Relaxed surfaces of W3TeS5 (Pnma)

Miller indices refer to the conventional cell with roughly a = 13.6 Å, b = 3.2 Å, c = 16.7 Å. A slab's termination, or an adsorbate's site, needn't be the most stable one. Unless it was free, the lattice is the bulk crystal's, which may come from another functional.

A (100) slab (20 S, 4 Te and 12 W atoms), relaxed in r2SCAN:
36
Lattice="3.2431 0 0 0 16.728 0 0 0 25.939" pbc="T T F"
Te 2.432 3.291 7.362
S 0.811 6.208 7.836
S 0.811 0.373 7.889
S 2.432 8.943 8.011
S 2.432 14.365 8.069
S 0.811 11.665 8.199
W 0.811 2.313 9.314
W 2.432 5.197 9.317
W 0.811 7.943 9.5
W 2.432 16.301 9.492
W 2.432 10.683 9.677
W 0.811 13.563 9.673
S 2.432 3.296 10.791
S 0.811 6.006 10.919
S 0.811 0.574 10.983
S 2.432 8.744 11.105
S 2.432 14.569 11.159
Te 0.811 11.659 11.63
Te 2.432 5.069 14.309
S 0.811 2.159 14.78
S 0.811 7.984 14.834
S 2.432 10.722 15.02
S 2.432 16.154 14.956
S 0.811 13.432 15.148
W 2.432 3.165 16.266
W 0.811 6.045 16.262
W 0.811 0.427 16.447
W 2.432 8.785 16.439
W 0.811 11.531 16.622
W 2.432 14.415 16.625
S 2.432 5.063 17.74
S 0.811 2.363 17.87
S 0.811 7.785 17.928
S 2.432 10.52 18.103
S 2.432 16.355 18.05
Te 0.811 13.437 18.577
